Relaxed surfaces of Al2InAs3 (Pmn21)

Miller indices refer to the conventional cell with roughly a = 4.1 Å, b = 37.1 Å, c = 5.8 Å. A slab's termination, or an adsorbate's site, needn't be the most stable one. Unless it was free, the lattice is the bulk crystal's, which may come from another functional.

A (010) slab (12 Al, 18 As and 6 In atoms), relaxed in RPBE:
36
Lattice="4.1891 0 0 0 5.8955 0 0 0 50.039" pbc="T T F"
As 2.095 4.054 6.883
In 0 5.427 7.65
In 2.095 2.951 9.367
As 0 1.35 9.556
As 2.095 4.248 11.774
In 0 5.868 11.857
Al 2.095 2.967 13.914
As 0 1.574 14.002
As 2.095 4.495 15.921
Al 0 0.036 15.967
Al 2.095 2.992 17.946
As 0 1.547 17.971
Al 0 0.045 19.983
As 2.095 4.492 19.968
As 0 1.545 21.998
Al 2.095 2.992 21.988
Al 0 0.044 24.014
As 2.095 4.492 24.007
As 0 1.544 26.032
Al 2.095 2.992 26.025
As 2.095 4.493 28.041
Al 0 0.045 28.051
As 0 1.544 30.071
Al 2.095 2.992 30.056
Al 0 0.044 32.093
As 2.095 4.494 32.068
As 0 1.547 34.118
Al 2.095 2.984 34.072
As 2.095 4.521 36.037
Al 0 0.019 36.125
In 2.095 2.92 38.182
As 0 1.3 38.265
As 2.095 4.298 40.483
In 0 0.004 40.672
In 2.095 2.479 42.389
As 0 1.106 43.156

A (010) slab with O added as an adsorbate (24 Al, 36 As, 12 In and 1 O atoms), relaxed in RPBE with the first 64 atoms held:
73
Lattice="4.1891 5.8955 0 -4.1891 5.8955 0 0 0 50.039" pbc="T T F"
As -2.095 4.054 5.633
As 2.095 4.054 5.633
In 0 5.427 6.4
In 0 11.322 6.4
In -2.095 2.951 8.117
In 2.095 2.951 8.117
As 0 1.35 8.306
As 0 7.246 8.306
As -2.095 4.248 10.524
As 2.095 4.248 10.524
In 0 5.868 10.607
In 0 11.764 10.607
Al -2.095 2.967 12.664
Al 2.095 2.967 12.664
As 0 1.574 12.752
As 0 7.469 12.752
Al 0 0.036 14.717
As -2.095 4.495 14.671
As 2.095 4.495 14.671
Al 0 5.931 14.717
As 0 1.547 16.721
Al -2.095 2.992 16.696
Al 2.095 2.992 16.696
As 0 7.442 16.721
Al 0 0.045 18.733
As -2.095 4.492 18.718
As 2.095 4.492 18.718
Al 0 5.94 18.733
As 0 1.545 20.748
Al -2.095 2.992 20.738
Al 2.095 2.992 20.738
As 0 7.44 20.748
Al 0 0.044 22.764
As -2.095 4.492 22.757
As 2.095 4.492 22.757
Al 0 5.94 22.764
As 0 1.544 24.782
Al -2.095 2.992 24.775
Al 2.095 2.992 24.775
As 0 7.44 24.782
Al 0 0.045 26.801
As -2.095 4.493 26.791
As 2.095 4.493 26.791
Al 0 5.94 26.801
As 0 1.544 28.821
Al -2.095 2.992 28.806
Al 2.095 2.992 28.806
As 0 7.44 28.821
Al 0 0.044 30.843
As -2.095 4.494 30.818
As 2.095 4.494 30.818
Al 0 5.94 30.843
Al -2.095 2.984 32.822
Al 2.095 2.984 32.822
As 0 1.547 32.868
As 0 7.443 32.868
As -2.095 4.521 34.787
As 2.095 4.521 34.787
Al 0 0.019 34.875
Al 0 5.915 34.875
In -2.095 8.816 36.932
In 2.095 8.816 36.932
As 0 1.3 37.015
As 0 7.195 37.015
In 0.034 5.654 39.225
As 2.199 4.191 39.292
As -2.199 4.296 39.274
In -0.043 0.112 39.461
O 0.442 6.971 40.849
In 2.053 8.598 41.392
In -2.197 8.587 41.497
As -0.083 1.118 41.936
As -0.028 7.52 42.604

A (010) slab with O added as an adsorbate (24 Al, 36 As, 12 In and 1 O atoms), relaxed in RPBE with the first 64 atoms held:
73
Lattice="4.1891 5.8955 0 -4.1891 5.8955 0 0 0 50.039" pbc="T T F"
As -2.095 4.054 5.633
As 2.095 4.054 5.633
In 0 5.427 6.4
In 0 11.322 6.4
In -2.095 2.951 8.117
In 2.095 2.951 8.117
As 0 1.35 8.306
As 0 7.246 8.306
As -2.095 4.248 10.524
As 2.095 4.248 10.524
In 0 5.868 10.607
In 0 11.764 10.607
Al -2.095 2.967 12.664
Al 2.095 2.967 12.664
As 0 1.574 12.752
As 0 7.469 12.752
Al 0 0.036 14.717
As -2.095 4.495 14.671
As 2.095 4.495 14.671
Al 0 5.931 14.717
As 0 1.547 16.721
Al -2.095 2.992 16.696
Al 2.095 2.992 16.696
As 0 7.442 16.721
Al 0 0.045 18.733
As -2.095 4.492 18.718
As 2.095 4.492 18.718
Al 0 5.94 18.733
As 0 1.545 20.748
Al -2.095 2.992 20.738
Al 2.095 2.992 20.738
As 0 7.44 20.748
Al 0 0.044 22.764
As -2.095 4.492 22.757
As 2.095 4.492 22.757
Al 0 5.94 22.764
As 0 1.544 24.782
Al -2.095 2.992 24.775
Al 2.095 2.992 24.775
As 0 7.44 24.782
Al 0 0.045 26.801
As -2.095 4.493 26.791
As 2.095 4.493 26.791
Al 0 5.94 26.801
As 0 1.544 28.821
Al -2.095 2.992 28.806
Al 2.095 2.992 28.806
As 0 7.44 28.821
Al 0 0.044 30.843
As -2.095 4.494 30.818
As 2.095 4.494 30.818
Al 0 5.94 30.843
Al -2.095 2.984 32.822
Al 2.095 2.984 32.822
As 0 1.547 32.868
As 0 7.443 32.868
As -2.095 4.521 34.787
As 2.095 4.521 34.787
Al 0 0.019 34.875
Al 0 5.915 34.875
In -2.095 8.816 36.932
In 2.095 8.816 36.932
As 0 1.3 37.015
As 0 7.195 37.015
As -2.127 4.285 39.264
As 2.117 4.285 39.264
In -0.005 0.078 39.406
In -0.005 5.87 39.433
In -1.896 8.483 41.289
In 1.887 8.481 41.29
As -0.004 1.336 41.86
As -0.006 6.832 41.984
O -0.005 11.762 42.861

A (010) slab with O added as an adsorbate (24 Al, 36 As, 12 In and 1 O atoms), relaxed in RPBE with the first 64 atoms held:
73
Lattice="4.1891 5.8955 0 -4.1891 5.8955 0 0 0 50.039" pbc="T T F"
As -2.095 4.054 5.633
As 2.095 4.054 5.633
In 0 5.427 6.4
In 0 11.322 6.4
In -2.095 2.951 8.117
In 2.095 2.951 8.117
As 0 1.35 8.306
As 0 7.246 8.306
As -2.095 4.248 10.524
As 2.095 4.248 10.524
In 0 5.868 10.607
In 0 11.764 10.607
Al -2.095 2.967 12.664
Al 2.095 2.967 12.664
As 0 1.574 12.752
As 0 7.469 12.752
Al 0 0.036 14.717
As -2.095 4.495 14.671
As 2.095 4.495 14.671
Al 0 5.931 14.717
As 0 1.547 16.721
Al -2.095 2.992 16.696
Al 2.095 2.992 16.696
As 0 7.442 16.721
Al 0 0.045 18.733
As -2.095 4.492 18.718
As 2.095 4.492 18.718
Al 0 5.94 18.733
As 0 1.545 20.748
Al -2.095 2.992 20.738
Al 2.095 2.992 20.738
As 0 7.44 20.748
Al 0 0.044 22.764
As -2.095 4.492 22.757
As 2.095 4.492 22.757
Al 0 5.94 22.764
As 0 1.544 24.782
Al -2.095 2.992 24.775
Al 2.095 2.992 24.775
As 0 7.44 24.782
Al 0 0.045 26.801
As -2.095 4.493 26.791
As 2.095 4.493 26.791
Al 0 5.94 26.801
As 0 1.544 28.821
Al -2.095 2.992 28.806
Al 2.095 2.992 28.806
As 0 7.44 28.821
Al 0 0.044 30.843
As -2.095 4.494 30.818
As 2.095 4.494 30.818
Al 0 5.94 30.843
Al -2.095 2.984 32.822
Al 2.095 2.984 32.822
As 0 1.547 32.868
As 0 7.443 32.868
As -2.095 4.521 34.787
As 2.095 4.521 34.787
Al 0 0.019 34.875
Al 0 5.915 34.875
In -2.095 8.816 36.932
In 2.095 8.816 36.932
As 0 1.3 37.015
As 0 7.195 37.015
As 2.158 4.438 39.157
As -2.211 4.231 39.269
In -0.096 5.8 39.382
In 0.071 0.203 39.523
In 1.901 8.217 41.121
In -1.79 8.675 41.13
As -0.19 6.821 41.891
As -0.122 1.218 42.165
O 0.758 2.767 42.428

A (010) slab with O added as an adsorbate (24 Al, 36 As, 12 In and 1 O atoms), relaxed in RPBE with the first 64 atoms held:
73
Lattice="4.1891 5.8955 0 -4.1891 5.8955 0 0 0 50.039" pbc="T T F"
As -2.095 4.054 5.633
As 2.095 4.054 5.633
In 0 5.427 6.4
In 0 11.322 6.4
In -2.095 2.951 8.117
In 2.095 2.951 8.117
As 0 1.35 8.306
As 0 7.246 8.306
As -2.095 4.248 10.524
As 2.095 4.248 10.524
In 0 5.868 10.607
In 0 11.764 10.607
Al -2.095 2.967 12.664
Al 2.095 2.967 12.664
As 0 1.574 12.752
As 0 7.469 12.752
Al 0 0.036 14.717
As -2.095 4.495 14.671
As 2.095 4.495 14.671
Al 0 5.931 14.717
As 0 1.547 16.721
Al -2.095 2.992 16.696
Al 2.095 2.992 16.696
As 0 7.442 16.721
Al 0 0.045 18.733
As -2.095 4.492 18.718
As 2.095 4.492 18.718
Al 0 5.94 18.733
As 0 1.545 20.748
Al -2.095 2.992 20.738
Al 2.095 2.992 20.738
As 0 7.44 20.748
Al 0 0.044 22.764
As -2.095 4.492 22.757
As 2.095 4.492 22.757
Al 0 5.94 22.764
As 0 1.544 24.782
Al -2.095 2.992 24.775
Al 2.095 2.992 24.775
As 0 7.44 24.782
Al 0 0.045 26.801
As -2.095 4.493 26.791
As 2.095 4.493 26.791
Al 0 5.94 26.801
As 0 1.544 28.821
Al -2.095 2.992 28.806
Al 2.095 2.992 28.806
As 0 7.44 28.821
Al 0 0.044 30.843
As -2.095 4.494 30.818
As 2.095 4.494 30.818
Al 0 5.94 30.843
Al -2.095 2.984 32.822
Al 2.095 2.984 32.822
As 0 1.547 32.868
As 0 7.443 32.868
As -2.095 4.521 34.787
As 2.095 4.521 34.787
Al 0 0.019 34.875
Al 0 5.915 34.875
In -2.095 8.816 36.932
In 2.095 8.816 36.932
As 0 1.3 37.015
As 0 7.195 37.015
As -2.098 4.561 39.1
As 2.094 3.909 39.427
In 0.243 5.824 39.36
In 3.941 5.829 39.361
In 2.075 8.649 40.92
As -0.439 0.952 41.925
As 0.425 6.825 41.933
In 2.14 3.563 42.329
O 2.092 5.98 42.408

A (010) slab with S added as an adsorbate (24 Al, 36 As, 12 In and 1 S atoms), relaxed in RPBE with the first 64 atoms held:
73
Lattice="4.1891 5.8955 0 -4.1891 5.8955 0 0 0 50.039" pbc="T T F"
As -2.095 4.054 5.633
As 2.095 4.054 5.633
In 0 5.427 6.4
In 0 11.322 6.4
In -2.095 2.951 8.117
In 2.095 2.951 8.117
As 0 1.35 8.306
As 0 7.246 8.306
As -2.095 4.248 10.524
As 2.095 4.248 10.524
In 0 5.868 10.607
In 0 11.764 10.607
Al -2.095 2.967 12.664
Al 2.095 2.967 12.664
As 0 1.574 12.752
As 0 7.469 12.752
Al 0 0.036 14.717
As -2.095 4.495 14.671
As 2.095 4.495 14.671
Al 0 5.931 14.717
As 0 1.547 16.721
Al -2.095 2.992 16.696
Al 2.095 2.992 16.696
As 0 7.442 16.721
Al 0 0.045 18.733
As -2.095 4.492 18.718
As 2.095 4.492 18.718
Al 0 5.94 18.733
As 0 1.545 20.748
Al -2.095 2.992 20.738
Al 2.095 2.992 20.738
As 0 7.44 20.748
Al 0 0.044 22.764
As -2.095 4.492 22.757
As 2.095 4.492 22.757
Al 0 5.94 22.764
As 0 1.544 24.782
Al -2.095 2.992 24.775
Al 2.095 2.992 24.775
As 0 7.44 24.782
Al 0 0.045 26.801
As -2.095 4.493 26.791
As 2.095 4.493 26.791
Al 0 5.94 26.801
As 0 1.544 28.821
Al -2.095 2.992 28.806
Al 2.095 2.992 28.806
As 0 7.44 28.821
Al 0 0.044 30.843
As -2.095 4.494 30.818
As 2.095 4.494 30.818
Al 0 5.94 30.843
Al -2.095 2.984 32.822
Al 2.095 2.984 32.822
As 0 1.547 32.868
As 0 7.443 32.868
As -2.095 4.521 34.787
As 2.095 4.521 34.787
Al 0 0.019 34.875
Al 0 5.915 34.875
In -2.095 8.816 36.932
In 2.095 8.816 36.932
As 0 1.3 37.015
As 0 7.195 37.015
As 2.049 4.184 39.301
As -2.214 4.311 39.254
In -0.031 5.854 39.308
In 4.047 5.94 39.457
In -2.054 8.211 41.264
In -1.221 3.345 41.494
As 0.26 7.04 41.73
As -0.074 1.05 41.965
S -0.355 5.213 42.966

A (010) slab with S added as an adsorbate (24 Al, 36 As, 12 In and 1 S atoms), relaxed in RPBE with the first 64 atoms held:
73
Lattice="4.1891 5.8955 0 -4.1891 5.8955 0 0 0 50.039" pbc="T T F"
As -2.095 4.054 5.633
As 2.095 4.054 5.633
In 0 5.427 6.4
In 0 11.322 6.4
In -2.095 2.951 8.117
In 2.095 2.951 8.117
As 0 1.35 8.306
As 0 7.246 8.306
As -2.095 4.248 10.524
As 2.095 4.248 10.524
In 0 5.868 10.607
In 0 11.764 10.607
Al -2.095 2.967 12.664
Al 2.095 2.967 12.664
As 0 1.574 12.752
As 0 7.469 12.752
Al 0 0.036 14.717
As -2.095 4.495 14.671
As 2.095 4.495 14.671
Al 0 5.931 14.717
As 0 1.547 16.721
Al -2.095 2.992 16.696
Al 2.095 2.992 16.696
As 0 7.442 16.721
Al 0 0.045 18.733
As -2.095 4.492 18.718
As 2.095 4.492 18.718
Al 0 5.94 18.733
As 0 1.545 20.748
Al -2.095 2.992 20.738
Al 2.095 2.992 20.738
As 0 7.44 20.748
Al 0 0.044 22.764
As -2.095 4.492 22.757
As 2.095 4.492 22.757
Al 0 5.94 22.764
As 0 1.544 24.782
Al -2.095 2.992 24.775
Al 2.095 2.992 24.775
As 0 7.44 24.782
Al 0 0.045 26.801
As -2.095 4.493 26.791
As 2.095 4.493 26.791
Al 0 5.94 26.801
As 0 1.544 28.821
Al -2.095 2.992 28.806
Al 2.095 2.992 28.806
As 0 7.44 28.821
Al 0 0.044 30.843
As -2.095 4.494 30.818
As 2.095 4.494 30.818
Al 0 5.94 30.843
Al -2.095 2.984 32.822
Al 2.095 2.984 32.822
As 0 1.547 32.868
As 0 7.443 32.868
As -2.095 4.521 34.787
As 2.095 4.521 34.787
Al 0 0.019 34.875
Al 0 5.915 34.875
In -2.095 8.816 36.932
In 2.095 8.816 36.932
As 0 1.3 37.015
As 0 7.195 37.015
As 2.087 4.352 39.217
As -2.087 4.22 39.263
In -4.126 5.939 39.39
In -0.051 5.905 39.461
In 1.99 8.301 41.201
In -2.088 8.643 41.298
As -0.258 0.735 42.014
As -0.18 6.996 41.961
S 0.089 2.953 42.782

A (010) slab (24 Al, 36 As and 12 In atoms), relaxed in RPBE with the first 64 atoms held:
72
Lattice="4.1891 5.8955 0 -4.1891 5.8955 0 0 0 50.039" pbc="T T F"
As -2.095 4.054 5.633
As 2.095 4.054 5.633
In 0 5.427 6.4
In 0 11.322 6.4
In -2.095 2.951 8.117
In 2.095 2.951 8.117
As 0 1.35 8.306
As 0 7.246 8.306
As -2.095 4.248 10.524
As 2.095 4.248 10.524
In 0 5.868 10.607
In 0 11.764 10.607
Al -2.095 2.967 12.664
Al 2.095 2.967 12.664
As 0 1.574 12.752
As 0 7.469 12.752
Al 0 0.036 14.717
As -2.095 4.495 14.671
As 2.095 4.495 14.671
Al 0 5.931 14.717
As 0 1.547 16.721
Al -2.095 2.992 16.696
Al 2.095 2.992 16.696
As 0 7.442 16.721
Al 0 0.045 18.733
As -2.095 4.492 18.718
As 2.095 4.492 18.718
Al 0 5.94 18.733
As 0 1.545 20.748
Al -2.095 2.992 20.738
Al 2.095 2.992 20.738
As 0 7.44 20.748
Al 0 0.044 22.764
As -2.095 4.492 22.757
As 2.095 4.492 22.757
Al 0 5.94 22.764
As 0 1.544 24.782
Al -2.095 2.992 24.775
Al 2.095 2.992 24.775
As 0 7.44 24.782
Al 0 0.045 26.801
As -2.095 4.493 26.791
As 2.095 4.493 26.791
Al 0 5.94 26.801
As 0 1.544 28.821
Al -2.095 2.992 28.806
Al 2.095 2.992 28.806
As 0 7.44 28.821
Al 0 0.044 30.843
As -2.095 4.494 30.818
As 2.095 4.494 30.818
Al 0 5.94 30.843
Al -2.095 2.984 32.822
Al 2.095 2.984 32.822
As 0 1.547 32.868
As 0 7.443 32.868
As -2.095 4.521 34.787
As 2.095 4.521 34.787
Al 0 0.019 34.875
Al 0 5.915 34.875
In -2.095 8.816 36.932
In 2.095 8.816 36.932
As 0 1.3 37.015
As 0 7.195 37.015
As -2.095 4.3 39.234
As 2.095 4.296 39.234
In -0.001 0.003 39.422
In 0.001 5.898 39.421
In -2.093 8.374 41.142
In 2.098 8.375 41.138
As 0.003 1.105 41.905
As 0.003 7.003 41.906
